Relaxed structures: I41/amd TiO2(112) on Pm-3m SrMnO3(100)

1 cell of TiO2(112) on 1 of SrMnO3(100), with [11-1] along [011]; the film is strained by +0.1% and −1.9% in the plane and +1.0% along its normal. The learned potential PET-MAD placed the film on the substrate, for up to three pairs of terminations. DFT then relaxed up to 6 Å on each side of the interface, with the rest of the substrate held and the rest of the film rigid, and the same atoms of each slab alone.

The interface (12 Mn, 68 O, 12 Sr and 16 Ti atoms), relaxed in r2SCAN+rVV10:
108
Lattice="5.358 0 0 0 5.358 0 0 0 53.76" pbc="T T F"
O 2.679 2.677 6.626
O 0.002 5.356 6.626
Sr 2.681 0.001 6.761
Sr 0.004 2.681 6.76
O 1.341 1.337 8.535
O 4.02 1.339 8.534
Mn 2.68 2.678 8.498
O 1.339 4.015 8.535
O 4.018 4.019 8.534
Mn 0.001 5.357 8.498
Sr 2.678 0.001 10.445
O 5.357 0 10.426
O 2.679 2.679 10.426
Sr 5.357 2.68 10.444
Mn 0 0 12.329
O 1.339 1.339 12.329
O 4.019 1.339 12.329
Mn 2.679 2.679 12.329
O 1.339 4.019 12.329
O 4.019 4.019 12.329
O 0 0 14.223
Sr 2.679 0 14.223
Sr 0 2.679 14.223
O 2.679 2.679 14.223
Mn 0 0 16.118
O 1.339 1.339 16.118
O 4.019 1.339 16.118
Mn 2.679 2.679 16.118
O 1.339 4.019 16.118
O 4.019 4.019 16.118
O 0 0 18.012
Sr 2.679 0 18.012
Sr 0 2.679 18.012
O 2.679 2.679 18.012
Mn 0 0 19.906
O 1.339 1.339 19.906
O 4.019 1.339 19.906
Mn 2.679 2.679 19.906
O 1.339 4.019 19.906
O 4.019 4.019 19.906
O 0 0 21.801
Sr 2.679 0 21.801
Sr 0 2.679 21.801
O 2.679 2.679 21.801
O 4.003 1.327 23.741
O 1.324 1.352 23.742
Mn 2.675 2.693 23.698
O 1.352 4.035 23.651
O 4.031 4.002 23.651
Mn 5.354 5.344 23.698
Sr 2.691 0.008 25.562
Sr 0.012 2.671 25.562
O 2.66 2.81 25.589
O 5.339 5.227 25.59
O 1.461 1.163 27.372
O 4.14 1.516 27.372
Mn 5.317 0.086 27.49
Mn 2.638 2.592 27.489
O 1.011 3.738 27.744
O 3.69 4.299 27.745
O 2.627 2.744 29.287
O 5.307 5.293 29.288
Ti 0.931 3.481 29.714
Ti 3.61 4.556 29.715
O 4.585 3.372 30.67
O 1.907 4.662 30.672
O 3.765 0.722 31.079
O 1.087 1.957 31.081
Ti 2.142 0.704 32.072
Ti 4.821 1.973 32.071
O 0.364 0.671 33.059
O 3.045 2.004 33.062
O 5.082 3.363 33.413
O 2.406 4.676 33.419
Ti 3.388 3.316 34.412
Ti 0.709 4.717 34.41
O 1.684 3.363 35.4
O 4.37 4.657 35.412
O 1.018 0.7 35.768
O 3.701 1.989 35.778
Ti 4.676 0.637 36.769
Ti 1.997 2.038 36.767
O 2.971 0.684 37.757
O 0.3 1.978 37.769
O 2.305 3.379 38.126
O 4.989 4.668 38.135
Ti 0.606 3.316 39.126
Ti 3.285 4.717 39.124
O 4.259 3.363 40.114
O 1.588 4.657 40.126
O 3.593 0.7 40.482
O 0.919 1.989 40.492
Ti 1.894 0.637 41.483
Ti 4.573 2.038 41.481
O 0.201 0.66 42.46
O 2.882 2.015 42.465
O 4.939 3.357 42.83
O 2.261 4.683 42.834
Ti 3.217 3.393 43.818
Ti 0.538 4.64 43.819
O 1.578 3.38 44.872
O 4.258 4.656 44.873
O 0.961 0.644 45.092
O 3.638 2.036 45.093
Ti 4.465 0.849 46.116
Ti 1.785 1.828 46.116
O 2.963 0.755 47.114
O 0.282 1.925 47.112

The strained slab of I41/amd TiO2(112) alone (32 O and 16 Ti atoms), relaxed in r2SCAN+rVV10:
48
Lattice="5.358 0 0 0 5.358 0 0 0 32" pbc="T T F"
O 2.333 3.446 6.829
O 5.013 4.594 6.83
Ti 0.828 3.518 7.818
Ti 3.507 4.519 7.818
O 4.318 3.34 8.863
O 1.64 4.691 8.867
O 3.695 0.714 9.056
O 1.017 1.963 9.055
Ti 2.071 0.703 10.122
Ti 4.75 1.976 10.123
O 0.34 0.677 11.109
O 3.021 2 11.112
O 5.079 3.343 11.478
O 2.403 4.699 11.484
Ti 3.381 3.318 12.465
Ti 0.701 4.718 12.463
O 1.676 3.364 13.453
O 4.362 4.659 13.465
O 1.01 0.702 13.822
O 3.694 1.99 13.831
Ti 4.669 0.639 14.822
Ti 1.989 2.039 14.82
O 2.964 0.685 15.81
O 0.292 1.98 15.822
O 2.298 3.381 16.178
O 4.981 4.669 16.188
Ti 0.599 3.318 17.179
Ti 3.277 4.718 17.177
O 4.252 3.364 18.167
O 1.58 4.659 18.179
O 3.586 0.702 18.535
O 0.911 1.99 18.545
Ti 1.887 0.639 19.536
Ti 4.565 2.039 19.534
O 0.193 0.662 20.513
O 2.874 2.017 20.518
O 4.931 3.359 20.883
O 2.254 4.684 20.887
Ti 3.21 3.394 21.871
Ti 0.53 4.642 21.872
O 1.571 3.382 22.925
O 4.251 4.657 22.926
O 0.953 0.645 23.145
O 3.631 2.037 23.146
Ti 4.457 0.85 24.169
Ti 1.778 1.83 24.169
O 2.955 0.757 25.167
O 0.275 1.927 25.165

The interface (12 Mn, 68 O, 12 Sr and 16 Ti atoms), relaxed in r2SCAN+rVV10:
108
Lattice="5.358 0 0 0 5.358 0 0 0 56" pbc="T T F"
O 1.342 1.335 7.244
O 4.02 1.34 7.244
O 1.341 4.014 7.244
O 4.022 4.018 7.243
Mn 2.681 2.678 7.312
Mn 0.002 5.356 7.311
Sr 2.68 0.001 9.088
Sr 0.002 2.678 9.087
O 2.679 2.678 9.161
O 0.001 5.356 9.162
O 1.342 1.337 11.057
O 4.02 1.339 11.056
Mn 2.679 2.678 11.062
O 1.337 4.015 11.057
O 4.017 4.02 11.057
Mn 0.001 5.356 11.062
O 0 0 12.958
Sr 2.679 0 12.958
Sr 0 2.679 12.958
O 2.679 2.679 12.958
Mn 0 0 14.853
O 1.339 1.339 14.853
O 4.019 1.339 14.853
Mn 2.679 2.679 14.853
O 1.339 4.019 14.853
O 4.019 4.019 14.853
O 0 0 16.747
Sr 2.679 0 16.747
Sr 0 2.679 16.747
O 2.679 2.679 16.747
Mn 0 0 18.641
O 1.339 1.339 18.641
O 4.019 1.339 18.641
Mn 2.679 2.679 18.641
O 1.339 4.019 18.641
O 4.019 4.019 18.641
O 0 0 20.536
Sr 2.679 0 20.536
Sr 0 2.679 20.536
O 2.679 2.679 20.536
Mn 0 0 22.43
O 1.339 1.339 22.43
O 4.019 1.339 22.43
Mn 2.679 2.679 22.43
O 1.339 4.019 22.43
O 4.019 4.019 22.43
Sr 0 2.682 24.311
O 2.679 2.688 24.299
O 0 5.349 24.299
Sr 2.679 5.356 24.311
O 1.344 1.337 26.211
O 4.023 1.343 26.211
O 1.338 4.018 26.248
O 4.017 4.02 26.248
Mn 0 0.009 26.281
Mn 2.679 2.671 26.281
Sr 5.356 2.689 28
Sr 2.677 5.349 28.001
O 5.354 0.039 28.133
O 2.675 2.642 28.133
O 4.832 3.38 30.426
O 2.155 4.658 30.429
Ti 3.3 3.483 31.399
Ti 0.621 4.551 31.398
O 1.44 3.368 32.423
O 4.12 4.661 32.428
O 0.77 0.736 32.604
O 3.45 1.938 32.604
Ti 4.518 0.691 33.706
Ti 1.839 1.982 33.704
O 2.778 0.663 34.663
O 0.1 2.009 34.665
O 2.172 3.329 35.049
O 4.854 4.706 35.055
Ti 0.47 3.314 36.042
Ti 3.148 4.715 36.041
O 4.123 3.361 37.031
O 1.451 4.655 37.043
O 3.457 0.698 37.399
O 0.782 1.987 37.409
Ti 1.758 0.635 38.4
Ti 4.436 2.036 38.398
O 0.053 0.682 39.387
O 2.739 1.976 39.4
O 4.745 3.377 39.756
O 2.07 4.666 39.766
Ti 3.046 3.314 40.757
Ti 0.366 4.715 40.755
O 1.341 3.361 41.745
O 4.027 4.655 41.757
O 0.675 0.698 42.113
O 3.358 1.987 42.123
Ti 4.334 0.635 43.113
Ti 1.654 2.036 43.112
O 2.64 0.659 44.091
O 5.321 2.013 44.095
O 2.02 3.356 44.46
O 4.701 4.681 44.465
Ti 0.299 3.391 45.449
Ti 2.977 4.638 45.45
O 4.017 3.378 46.503
O 1.34 4.654 46.504
O 3.4 0.642 46.722
O 0.72 2.034 46.724
Ti 1.546 0.847 47.747
Ti 4.225 1.827 47.747
O 0.044 0.753 48.745
O 2.721 1.923 48.743
